Relaxed structures from a DFT study of gaseous CF3Cl; name: chlorotrifluoromethane

They can include metastable forms and fragments. An ion may have rearranged or come apart. Learned potentials proposed many of the starting structures.

The neutral form of CF3Cl (1 C, 1 Cl and 3 F atoms, singlet), relaxed in ωB97X-D3(BJ):
5
pbc="F F F"
C -0.05 -0.005 0.054
F -0.707 -1.157 -0.038
F -0.926 0.991 -0.033
F 0.541 0.052 1.243
Cl 1.142 0.119 -1.225

The cation of CF3Cl (1 C, 1 Cl and 3 F atoms, charge +1, doublet), relaxed in ωB97X-D3(BJ):
5
pbc="F F F"
C -0.275 -0.036 0.302
F -0.694 -1.157 -0.06
F -0.943 0.978 0.011
F 0.529 0.027 1.256
Cl 1.383 0.188 -1.509

The anion of CF3Cl (1 C, 1 Cl and 3 F atoms, charge -1, doublet), relaxed in ωB97X-D3(BJ):
5
pbc="F F F"
C -0.164 0.065 0.119
F -1.087 -0.904 0.317
F -0.803 1.102 -0.466
F 0.233 0.484 1.341
Cl 1.821 -0.748 -1.31
